Relaxed structures from a DFT study of B at the coincidence interface of Mo(110) with N-terminated WC-type TaN(0001)

They can include metastable forms and reference structures, such as a clean host or a free molecule. Learned potentials proposed many of the starting structures, and made any amorphous part.

A slab (Mo89N56Ta42), relaxed in r2SCAN with the first 43 atoms held:
187
Lattice="0 7.7175 0 -13.6428 0 0 0 0 34.03" pbc="T T F"
Ta -7.311 0.34 13.397
Ta -13.247 1.516 13.412
Ta -2.503 2.002 13.376
Ta -5.38 2.527 13.371
Ta -8.296 3.112 13.43
Ta -0.578 4.255 13.393
Ta -3.467 4.739 13.373
Ta -6.343 5.292 13.394
Ta -12.262 6.477 13.447
Ta -1.54 6.986 13.381
Ta -4.421 7.488 13.366
Ta -10.272 0.92 13.471
Ta -11.268 3.704 13.487
Ta -9.288 5.874 13.455
N -6.949 1.996 14.668
N -7.91 4.771 14.691
N -5.987 6.945 14.685
N -8.869 7.511 14.684
N -12.034 0.483 14.808
N -1.248 0.929 14.797
N -4.09 1.382 14.767
N -9.873 2.564 14.752
N -13.005 3.226 14.801
N -2.207 3.646 14.785
N -5.044 4.138 14.751
N -0.305 5.943 14.792
N -3.147 6.373 14.777
N -10.993 5.407 14.867
Mo -2.553 1.939 16.229
Mo -5.4 2.187 16.242
Mo -0.736 4.326 16.245
Mo -3.5 4.634 16.224
Mo -1.613 6.983 16.233
Mo -4.436 7.294 16.222
Mo -13.432 1.659 16.27
Mo -9.119 4.539 16.331
Mo -6.352 4.677 16.347
Mo -12.505 6.724 16.314
Mo -10.798 1.793 16.408
Mo -8.129 2.03 16.39
Mo -9.86 7.12 16.394
Mo -7.203 7.239 16.376
Mo -11.783 4.179 16.456
N -1.129 0.95 6.517
N -4.053 1.506 6.498
N -6.98 2.057 6.526
N -12.824 3.148 6.547
N -2.103 3.709 6.507
N -5.029 4.263 6.503
N -7.954 4.81 6.543
N -0.155 5.908 6.531
N -3.077 6.467 6.499
N -6.005 7.019 6.512
N -11.851 0.389 6.557
N -9.903 2.596 6.564
N -10.877 5.35 6.565
N -8.929 7.561 6.555
Ta -2.456 2.038 7.53
Ta -5.387 2.59 7.528
Ta -3.432 4.795 7.524
Ta -6.365 5.345 7.542
Ta -1.482 6.996 7.541
Ta -4.409 7.552 7.522
Ta -7.343 0.38 7.557
Ta -10.27 0.921 7.598
Ta -13.18 1.476 7.572
Ta -8.321 3.133 7.577
Ta -11.241 3.676 7.6
Ta -0.509 4.237 7.557
Ta -9.296 5.885 7.591
Ta -12.211 6.434 7.588
N -1.174 0.915 9.124
N -4.11 1.458 9.104
N -7.051 2.009 9.132
N -2.151 3.668 9.113
N -5.091 4.213 9.109
N -0.198 5.879 9.14
N -3.13 6.421 9.106
N -6.072 6.968 9.118
N -11.9 0.367 9.166
N -9.969 2.568 9.173
N -12.867 3.125 9.156
N -8.026 4.767 9.15
N -10.935 5.325 9.175
N -9 7.525 9.162
Ta -7.361 0.352 10.521
Ta -13.203 1.473 10.536
Ta -2.483 2.011 10.494
Ta -5.409 2.554 10.494
Ta -8.336 3.112 10.543
Ta -0.534 4.226 10.519
Ta -3.458 4.762 10.489
Ta -6.385 5.311 10.509
Ta -1.508 6.977 10.504
Ta -4.433 7.515 10.487
Ta -10.284 0.916 10.566
Ta -11.256 3.676 10.572
Ta -9.31 5.872 10.559
Ta -12.229 6.434 10.555
N -4.101 1.441 11.929
N -2.164 3.663 11.944
N -5.073 4.196 11.937
N -3.132 6.407 11.933
N -6.044 6.954 11.939
N -11.914 0.385 12.007
N -1.191 0.92 11.956
N -7.022 2.002 11.95
N -9.959 2.572 12.016
N -12.885 3.145 11.994
N -8.001 4.765 11.974
N -10.94 5.336 12.027
N -0.218 5.893 11.973
N -8.982 7.523 11.99
Mo -0.842 0.586 18.502
Mo -6.303 0.714 18.496
Mo -3.571 0.69 18.47
Mo -1.762 3.201 18.492
Mo -7.24 3.283 18.493
Mo -4.48 3.279 18.484
Mo -13.584 5.706 18.544
Mo -8.164 5.828 18.527
Mo -2.663 5.808 18.477
Mo -5.396 5.856 18.478
Mo -11.797 0.555 18.599
Mo -9.057 0.661 18.602
Mo -12.707 3.116 18.617
Mo -9.969 3.194 18.625
Mo -10.877 5.729 18.61
Mo -2.686 1.948 20.733
Mo -5.407 1.985 20.731
Mo -3.597 4.539 20.727
Mo -6.315 4.552 20.747
Mo -4.503 7.123 20.737
Mo -1.784 7.087 20.742
Mo -13.612 1.927 20.773
Mo -10.864 1.918 20.811
Mo -8.122 1.947 20.795
Mo -11.782 4.489 20.814
Mo -9.029 4.508 20.799
Mo -0.881 4.512 20.762
Mo -12.696 7.064 20.787
Mo -9.941 7.07 20.802
Mo -7.215 7.104 20.768
Mo -11.777 0.647 23.003
Mo -6.322 0.647 23.003
Mo -0.877 0.649 22.98
Mo -9.042 0.65 23.014
Mo -3.601 0.659 22.97
Mo -12.696 3.22 23.006
Mo -9.946 3.233 23.028
Mo -7.219 3.227 23.004
Mo -4.51 3.23 22.964
Mo -1.788 3.227 22.971
Mo -13.61 5.795 22.993
Mo -10.869 5.793 23.015
Mo -8.13 5.799 23.02
Mo -5.411 5.801 22.977
Mo -2.694 5.803 22.971
Mo -13.606 1.939 25.226
Mo -10.864 1.942 25.241
Mo -8.131 1.938 25.241
Mo -5.407 1.936 25.221
Mo -2.683 1.946 25.214
Mo -11.778 4.513 25.248
Mo -6.332 4.528 25.238
Mo -3.592 4.509 25.202
Mo -0.871 4.521 25.23
Mo -12.692 7.092 25.221
Mo -7.227 7.081 25.247
Mo -4.499 7.085 25.228
Mo -1.777 7.083 25.226
Mo -9.037 4.511 25.259
Mo -9.934 7.066 25.256
Mo -9.073 0.675 27.332
Mo -6.31 0.716 27.321
Mo -3.578 0.69 27.343
Mo -9.958 3.151 27.326
Mo -7.195 3.19 27.326
Mo -4.499 3.24 27.347
Mo -1.786 3.26 27.348
Mo -10.957 5.799 27.341
Mo -5.325 5.794 27.331
Mo -11.784 0.638 27.355
Mo -0.863 0.625 27.35
Mo -12.708 3.19 27.351
Mo -13.568 5.791 27.36
Mo -2.722 5.811 27.358

A slab (BMo88N56Ta42), relaxed in r2SCAN with the first 43 atoms held:
187
Lattice="0 7.7175 0 -13.6428 0 0 0 0 34.03" pbc="T T F"
Ta -7.311 0.34 13.397
Ta -13.247 1.516 13.412
Ta -2.503 2.002 13.376
Ta -5.38 2.527 13.371
Ta -8.296 3.112 13.43
Ta -0.578 4.255 13.393
Ta -3.467 4.739 13.373
Ta -6.343 5.292 13.394
Ta -12.262 6.477 13.447
Ta -1.54 6.986 13.381
Ta -4.421 7.488 13.366
Ta -10.272 0.92 13.471
Ta -11.268 3.704 13.487
Ta -9.288 5.874 13.455
N -6.949 1.996 14.668
N -7.91 4.771 14.691
N -5.987 6.945 14.685
N -8.869 7.511 14.684
N -12.034 0.483 14.808
N -1.248 0.929 14.797
N -4.09 1.382 14.767
N -9.873 2.564 14.752
N -13.005 3.226 14.801
N -2.207 3.646 14.785
N -5.044 4.138 14.751
N -0.305 5.943 14.792
N -3.147 6.373 14.777
N -10.993 5.407 14.867
Mo -2.553 1.939 16.229
Mo -5.4 2.187 16.242
Mo -0.736 4.326 16.245
Mo -3.5 4.634 16.224
Mo -1.613 6.983 16.233
Mo -4.436 7.294 16.222
Mo -13.432 1.659 16.27
Mo -9.119 4.539 16.331
Mo -6.352 4.677 16.347
Mo -12.505 6.724 16.314
Mo -10.798 1.793 16.408
Mo -8.129 2.03 16.39
Mo -9.86 7.12 16.394
Mo -7.203 7.239 16.376
Mo -11.783 4.179 16.456
N -1.13 0.952 6.517
N -4.054 1.509 6.498
N -6.982 2.058 6.526
N -12.826 3.15 6.547
N -2.104 3.711 6.507
N -5.03 4.266 6.503
N -7.956 4.811 6.543
N -0.157 5.91 6.531
N -3.079 6.469 6.5
N -6.006 7.021 6.512
N -11.853 0.391 6.557
N -9.904 2.598 6.564
N -10.878 5.351 6.565
N -8.931 7.563 6.555
Ta -2.457 2.038 7.53
Ta -5.387 2.591 7.529
Ta -3.432 4.796 7.524
Ta -6.365 5.345 7.542
Ta -1.482 6.997 7.541
Ta -4.409 7.552 7.522
Ta -7.343 0.381 7.557
Ta -10.27 0.921 7.598
Ta -13.18 1.476 7.572
Ta -8.321 3.134 7.576
Ta -11.241 3.677 7.6
Ta -0.509 4.237 7.557
Ta -9.296 5.886 7.591
Ta -12.211 6.434 7.588
N -1.174 0.915 9.124
N -4.11 1.458 9.104
N -7.05 2.009 9.132
N -2.151 3.668 9.113
N -5.091 4.213 9.109
N -8.026 4.767 9.15
N -0.198 5.879 9.139
N -3.129 6.421 9.106
N -6.072 6.968 9.118
N -11.9 0.367 9.166
N -9.968 2.568 9.173
N -12.867 3.125 9.156
N -10.934 5.325 9.175
N -8.999 7.525 9.162
Ta -7.361 0.352 10.521
Ta -13.202 1.473 10.536
Ta -2.483 2.011 10.494
Ta -5.409 2.554 10.494
Ta -8.336 3.112 10.542
Ta -0.533 4.226 10.519
Ta -3.458 4.762 10.489
Ta -6.385 5.311 10.509
Ta -1.508 6.977 10.504
Ta -4.433 7.515 10.487
Ta -10.284 0.916 10.566
Ta -11.256 3.676 10.572
Ta -9.31 5.872 10.559
Ta -12.229 6.434 10.555
N -4.101 1.441 11.929
N -2.164 3.663 11.944
N -5.073 4.197 11.937
N -3.132 6.407 11.933
N -6.044 6.954 11.939
N -11.914 0.385 12.007
N -1.191 0.92 11.956
N -7.022 2.002 11.95
N -9.959 2.572 12.016
N -12.885 3.145 11.994
N -8.001 4.765 11.974
N -10.94 5.336 12.027
N -0.218 5.893 11.973
N -8.982 7.523 11.99
Mo -0.845 0.584 18.5
Mo -6.305 0.712 18.495
Mo -3.574 0.686 18.475
Mo -1.765 3.197 18.495
Mo -7.239 3.28 18.496
Mo -4.481 3.279 18.48
Mo -13.587 5.702 18.545
Mo -8.165 5.826 18.525
Mo -2.663 5.805 18.474
Mo -5.396 5.855 18.479
Mo -11.802 0.552 18.595
Mo -9.06 0.658 18.605
Mo -12.707 3.113 18.619
Mo -9.973 3.192 18.623
Mo -10.877 5.728 18.61
Mo -2.687 1.949 20.731
Mo -5.411 1.981 20.74
Mo -3.604 4.536 20.733
Mo -4.498 7.118 20.732
Mo -1.787 7.082 20.744
Mo -13.613 1.923 20.774
Mo -10.861 1.916 20.815
Mo -8.124 1.944 20.789
Mo -11.789 4.487 20.812
Mo -9.029 4.502 20.793
Mo -6.315 4.543 20.754
Mo -0.886 4.508 20.763
Mo -12.7 7.061 20.783
Mo -9.95 7.067 20.795
Mo -7.216 7.1 20.767
Mo -11.785 0.641 23.007
Mo -0.882 0.641 22.978
Mo -9.035 0.657 23.018
Mo -6.312 0.666 22.986
Mo -3.608 0.651 22.965
Mo -12.698 3.212 22.996
Mo -9.953 3.218 23.023
Mo -7.224 3.227 23.009
Mo -4.504 3.225 22.974
Mo -1.797 3.218 22.982
Mo -13.615 5.787 22.988
Mo -10.867 5.788 23.005
Mo -8.139 5.792 22.997
Mo -5.423 5.786 22.982
Mo -2.701 5.793 22.98
Mo -13.605 1.931 25.233
Mo -10.863 1.937 25.249
Mo -2.686 1.915 25.196
Mo -5.438 1.953 25.246
Mo -11.786 4.515 25.229
Mo -6.304 4.537 25.247
Mo -3.612 4.519 25.25
Mo -0.868 4.493 25.216
Mo -12.695 7.073 25.228
Mo -9.964 7.083 25.235
Mo -7.226 7.096 25.182
Mo -4.505 7.081 25.202
Mo -1.782 7.076 25.226
Mo -8.112 1.955 25.275
Mo -9.017 4.492 25.25
B -5.814 6.107 26.847
Mo -6.313 0.533 27.306
Mo -9.03 0.569 27.307
Mo -3.637 0.683 27.344
Mo -0.878 0.681 27.341
Mo -4.33 3.12 27.348
Mo -10.068 3.227 27.346
Mo -13.63 5.759 27.346
Mo -8.091 5.837 27.266
Mo -2.626 5.785 27.3
Mo -11.797 0.586 27.362
Mo -12.65 3.213 27.36
Mo -1.833 3.199 27.36
Mo -10.871 5.777 27.357

A slab (BMo89N56Ta42), relaxed in r2SCAN with the first 43 atoms held:
188
Lattice="0 7.7175 0 -13.6428 0 0 0 0 34.03" pbc="T T F"
Ta -7.311 0.34 13.397
Ta -13.247 1.516 13.412
Ta -2.503 2.002 13.376
Ta -5.38 2.527 13.371
Ta -8.296 3.112 13.43
Ta -0.578 4.255 13.393
Ta -3.467 4.739 13.373
Ta -6.343 5.292 13.394
Ta -12.262 6.477 13.447
Ta -1.54 6.986 13.381
Ta -4.421 7.488 13.366
Ta -10.272 0.92 13.471
Ta -11.268 3.704 13.487
Ta -9.288 5.874 13.455
N -6.949 1.996 14.668
N -7.91 4.771 14.691
N -5.987 6.945 14.685
N -8.869 7.511 14.684
N -12.034 0.483 14.808
N -1.248 0.929 14.797
N -4.09 1.382 14.767
N -9.873 2.564 14.752
N -13.005 3.226 14.801
N -2.207 3.646 14.785
N -5.044 4.138 14.751
N -0.305 5.943 14.792
N -3.147 6.373 14.777
N -10.993 5.407 14.867
Mo -2.553 1.939 16.229
Mo -5.4 2.187 16.242
Mo -0.736 4.326 16.245
Mo -3.5 4.634 16.224
Mo -1.613 6.983 16.233
Mo -4.436 7.294 16.222
Mo -13.432 1.659 16.27
Mo -9.119 4.539 16.331
Mo -6.352 4.677 16.347
Mo -12.505 6.724 16.314
Mo -10.798 1.793 16.408
Mo -8.129 2.03 16.39
Mo -9.86 7.12 16.394
Mo -7.203 7.239 16.376
Mo -11.783 4.179 16.456
N -1.131 0.949 6.517
N -4.056 1.506 6.498
N -6.983 2.056 6.526
N -12.826 3.148 6.547
N -2.105 3.708 6.507
N -5.031 4.263 6.503
N -7.957 4.809 6.543
N -0.158 5.907 6.531
N -3.08 6.466 6.499
N -6.007 7.019 6.512
N -11.853 0.388 6.557
N -9.905 2.596 6.564
N -10.879 5.349 6.565
N -8.932 7.561 6.554
Ta -2.457 2.037 7.529
Ta -5.387 2.59 7.528
Ta -3.433 4.795 7.524
Ta -6.365 5.344 7.542
Ta -1.482 6.996 7.541
Ta -4.41 7.551 7.521
Ta -7.344 0.38 7.556
Ta -10.271 0.921 7.597
Ta -13.181 1.475 7.572
Ta -8.321 3.133 7.576
Ta -11.241 3.676 7.6
Ta -0.509 4.236 7.557
Ta -9.297 5.885 7.591
Ta -12.211 6.433 7.588
N -1.173 0.915 9.124
N -4.109 1.458 9.104
N -7.05 2.01 9.132
N -2.151 3.668 9.113
N -5.091 4.213 9.109
N -8.026 4.767 9.15
N -0.197 5.879 9.14
N -3.129 6.421 9.106
N -6.071 6.968 9.118
N -11.9 0.367 9.166
N -9.968 2.568 9.173
N -12.867 3.125 9.156
N -10.934 5.325 9.175
N -8.999 7.526 9.162
Ta -7.361 0.352 10.521
Ta -13.203 1.473 10.536
Ta -2.483 2.011 10.494
Ta -5.409 2.554 10.493
Ta -8.336 3.112 10.542
Ta -0.533 4.226 10.519
Ta -3.458 4.762 10.489
Ta -6.385 5.311 10.509
Ta -1.508 6.977 10.504
Ta -4.433 7.515 10.487
Ta -10.284 0.916 10.566
Ta -11.256 3.676 10.572
Ta -9.31 5.872 10.559
Ta -12.229 6.434 10.555
N -4.101 1.441 11.929
N -2.164 3.663 11.944
N -5.073 4.197 11.937
N -3.132 6.407 11.933
N -6.044 6.954 11.939
N -11.914 0.385 12.007
N -1.191 0.92 11.956
N -7.022 2.002 11.95
N -9.959 2.572 12.016
N -12.885 3.145 11.994
N -8.001 4.766 11.974
N -10.94 5.336 12.027
N -0.217 5.893 11.973
N -8.982 7.523 11.99
Mo -0.853 0.585 18.5
Mo -6.306 0.711 18.498
Mo -3.581 0.69 18.473
Mo -1.77 3.198 18.495
Mo -7.242 3.28 18.495
Mo -4.487 3.279 18.482
Mo -13.592 5.705 18.542
Mo -8.169 5.827 18.528
Mo -2.67 5.805 18.479
Mo -5.4 5.856 18.477
Mo -11.803 0.551 18.594
Mo -9.063 0.662 18.605
Mo -12.714 3.113 18.616
Mo -9.975 3.193 18.622
Mo -10.881 5.727 18.609
Mo -2.699 1.95 20.736
Mo -3.608 4.541 20.726
Mo -4.514 7.118 20.742
Mo -1.801 7.092 20.748
Mo -13.621 1.922 20.772
Mo -10.874 1.918 20.812
Mo -8.131 1.938 20.789
Mo -5.42 1.978 20.751
Mo -11.796 4.486 20.81
Mo -9.035 4.495 20.8
Mo -6.319 4.543 20.755
Mo -0.894 4.509 20.76
Mo -12.712 7.062 20.784
Mo -9.956 7.066 20.8
Mo -7.223 7.094 20.763
Mo -11.799 0.636 22.999
Mo -9.051 0.642 23.001
Mo -6.327 0.651 22.998
Mo -3.627 0.655 22.994
Mo -0.9 0.655 22.994
Mo -12.714 3.217 22.995
Mo -9.962 3.203 23.023
Mo -7.226 3.221 23.028
Mo -4.523 3.227 22.975
Mo -1.805 3.222 22.967
Mo -13.622 5.794 22.984
Mo -10.888 5.78 23.002
Mo -8.154 5.776 22.994
Mo -5.428 5.796 22.985
Mo -2.703 5.812 22.961
Mo -13.617 1.941 25.219
Mo -10.892 1.923 25.231
Mo -2.719 1.974 25.244
Mo -11.797 4.503 25.237
Mo -9.064 4.482 25.247
Mo -0.881 4.526 25.216
Mo -3.6 4.558 25.159
Mo -7.252 7.023 25.177
Mo -12.712 7.078 25.232
Mo -9.983 7.059 25.233
Mo -1.797 7.103 25.222
Mo -8.138 1.892 25.268
Mo -5.426 1.933 25.273
Mo -6.332 4.484 25.269
Mo -4.514 7.099 25.258
Mo -9.091 0.592 27.348
Mo -3.564 0.762 27.323
Mo -7.293 3.094 27.336
Mo -1.778 3.266 27.333
Mo -6.445 0.148 27.372
Mo -11.824 0.62 27.361
Mo -0.853 0.7 27.359
Mo -12.694 3.243 27.36
Mo -10.018 3.16 27.37
Mo -4.407 3.713 27.364
Mo -8.277 5.718 27.39
Mo -10.873 5.758 27.375
Mo 0.001 5.82 27.363
Mo -2.594 5.86 27.378
B -5.425 1.931 27.743

A slab (BMo89N56Ta42), relaxed in r2SCAN with the first 43 atoms held:
188
Lattice="0 7.7175 0 -13.6428 0 0 0 0 34.03" pbc="T T F"
Ta -7.311 0.34 13.397
Ta -13.247 1.516 13.412
Ta -2.503 2.002 13.376
Ta -5.38 2.527 13.371
Ta -8.296 3.112 13.43
Ta -0.578 4.255 13.393
Ta -3.467 4.739 13.373
Ta -6.343 5.292 13.394
Ta -12.262 6.477 13.447
Ta -1.54 6.986 13.381
Ta -4.421 7.488 13.366
Ta -10.272 0.92 13.471
Ta -11.268 3.704 13.487
Ta -9.288 5.874 13.455
N -6.949 1.996 14.668
N -7.91 4.771 14.691
N -5.987 6.945 14.685
N -8.869 7.511 14.684
N -12.034 0.483 14.808
N -1.248 0.929 14.797
N -4.09 1.382 14.767
N -9.873 2.564 14.752
N -13.005 3.226 14.801
N -2.207 3.646 14.785
N -5.044 4.138 14.751
N -0.305 5.943 14.792
N -3.147 6.373 14.777
N -10.993 5.407 14.867
Mo -2.553 1.939 16.229
Mo -5.4 2.187 16.242
Mo -0.736 4.326 16.245
Mo -3.5 4.634 16.224
Mo -1.613 6.983 16.233
Mo -4.436 7.294 16.222
Mo -13.432 1.659 16.27
Mo -9.119 4.539 16.331
Mo -6.352 4.677 16.347
Mo -12.505 6.724 16.314
Mo -10.798 1.793 16.408
Mo -8.129 2.03 16.39
Mo -9.86 7.12 16.394
Mo -7.203 7.239 16.376
Mo -11.783 4.179 16.456
B -0.82 2.607 6.035
N -1.096 1.194 6.366
N -13.099 3.075 6.395
N -1.923 3.543 6.353
N -4.074 1.49 6.513
N -7.022 2.034 6.532
N -4.986 4.224 6.495
N -10.922 5.309 6.541
N -0.176 5.967 6.52
N -3.05 6.469 6.458
N -6.039 6.994 6.511
N -11.883 0.402 6.568
N -9.979 2.594 6.553
N -7.964 4.795 6.553
N -8.946 7.518 6.554
Ta -5.401 2.584 7.518
Ta -3.351 4.782 7.521
Ta -6.332 5.304 7.523
Ta -1.484 7.078 7.526
Ta -4.395 7.497 7.508
Ta -7.341 0.361 7.557
Ta -10.248 0.914 7.586
Ta -2.564 2.01 7.618
Ta -8.359 3.114 7.572
Ta -11.318 3.646 7.609
Ta -0.497 4.386 7.645
Ta -9.322 5.846 7.578
Ta -12.189 6.42 7.566
Ta -13.105 1.427 7.665
N -1.177 0.915 9.105
N -4.111 1.458 9.122
N -7.051 2.002 9.131
N -12.853 3.137 9.143
N -2.159 3.691 9.096
N -5.096 4.214 9.104
N -8.027 4.754 9.147
N -3.132 6.414 9.086
N -6.068 6.96 9.111
N -11.879 0.366 9.188
N -9.962 2.572 9.161
N -10.925 5.313 9.163
N -0.194 5.901 9.167
N -8.993 7.522 9.156
Ta -7.36 0.348 10.52
Ta -13.201 1.477 10.543
Ta -2.484 2.016 10.5
Ta -5.413 2.553 10.494
Ta -8.335 3.11 10.541
Ta -0.534 4.229 10.525
Ta -3.463 4.765 10.481
Ta -6.387 5.308 10.503
Ta -1.511 6.982 10.499
Ta -4.436 7.512 10.485
Ta -10.277 0.914 10.568
Ta -11.251 3.675 10.567
Ta -9.306 5.867 10.553
Ta -12.224 6.435 10.559
N -4.103 1.44 11.929
N -7.022 2 11.95
N -2.166 3.665 11.944
N -5.074 4.196 11.935
N -3.132 6.407 11.929
N -6.044 6.952 11.937
N -11.911 0.385 12.008
N -1.192 0.921 11.955
N -9.959 2.572 12.015
N -12.884 3.147 11.994
N -8.001 4.764 11.973
N -10.939 5.334 12.025
N -0.218 5.899 11.973
N -8.98 7.521 11.989
Mo -0.846 0.586 18.5
Mo -6.305 0.713 18.494
Mo -3.575 0.688 18.473
Mo -1.766 3.199 18.495
Mo -7.24 3.283 18.494
Mo -4.483 3.28 18.48
Mo -13.589 5.703 18.544
Mo -8.165 5.828 18.525
Mo -2.665 5.805 18.477
Mo -5.4 5.855 18.477
Mo -11.802 0.551 18.596
Mo -9.061 0.661 18.605
Mo -12.706 3.113 18.619
Mo -9.973 3.195 18.625
Mo -10.877 5.729 18.612
Mo -5.415 1.982 20.74
Mo -2.687 1.954 20.735
Mo -3.601 4.541 20.729
Mo -4.5 7.122 20.732
Mo -1.786 7.087 20.745
Mo -13.616 1.924 20.777
Mo -10.867 1.919 20.818
Mo -8.128 1.942 20.788
Mo -11.796 4.487 20.81
Mo -9.035 4.501 20.796
Mo -6.317 4.548 20.759
Mo -0.881 4.511 20.761
Mo -12.701 7.064 20.787
Mo -9.953 7.063 20.801
Mo -7.216 7.101 20.768
Mo -11.791 0.643 23.009
Mo -3.604 0.648 22.954
Mo -0.88 0.647 22.985
Mo -9.043 0.657 23.005
Mo -6.32 0.656 22.98
Mo -12.701 3.217 23.008
Mo -9.965 3.224 23.009
Mo -7.22 3.243 23.009
Mo -4.507 3.22 22.973
Mo -1.798 3.222 22.983
Mo -13.618 5.792 22.999
Mo -10.867 5.793 23.018
Mo -8.138 5.808 23.014
Mo -5.426 5.788 22.981
Mo -2.693 5.795 22.965
Mo -13.61 1.939 25.245
Mo -8.146 1.924 25.179
Mo -5.434 1.954 25.212
Mo -2.691 1.955 25.199
Mo -11.787 4.504 25.249
Mo -3.623 4.541 25.223
Mo -0.878 4.514 25.234
Mo -9.964 7.062 25.229
Mo -7.196 7.07 25.235
Mo -4.494 7.093 25.157
Mo -1.795 7.106 25.241
Mo -10.863 1.91 25.264
Mo -9.026 4.481 25.252
Mo -6.316 4.51 25.267
Mo -12.701 7.077 25.251
Mo -3.685 0.709 27.341
Mo -9.954 3.153 27.327
Mo -1.812 3.235 27.341
Mo -4.411 3.289 27.314
Mo -8.248 5.703 27.336
Mo -2.716 5.858 27.312
Mo -11.784 0.616 27.364
Mo -8.977 0.563 27.359
Mo -0.889 0.68 27.356
Mo -12.672 3.237 27.361
Mo -10.862 5.775 27.354
Mo -0.002 5.781 27.357
Mo -6.751 1.773 27.518
Mo -5.879 7.17 27.527
